Relaxed structures from a DFT study of gaseous FeOF2; name: difluorooxoiron

They can include metastable forms and fragments. An ion may have rearranged or come apart. Learned potentials proposed many of the starting structures.

The neutral form of FeOF2 (2 F, 1 Fe and 1 O atoms, quintet), relaxed in ωB97X-D3(BJ):
4
pbc="F F F"
Fe 0.099 -0.051 0.07
O -1.085 0.564 -0.77
F 0.227 0.857 1.541
F 0.759 -1.37 -0.841

The cation of FeOF2 (2 F, 1 Fe and 1 O atoms, charge +1, quartet), relaxed in ωB97X-D3(BJ):
4
pbc="F F F"
Fe 0.099 -0.066 0.085
O -0.991 0.671 -0.856
F 0.182 0.76 1.525
F 0.71 -1.366 -0.753

The anion of FeOF2 (2 F, 1 Fe and 1 O atoms, charge -1, sextet), relaxed in ωB97X-D3(BJ):
4
pbc="F F F"
Fe -0.095 0.027 -0.047
O -1.558 0.437 -0.774
F 0.567 0.801 1.52
F 1.086 -1.265 -0.7
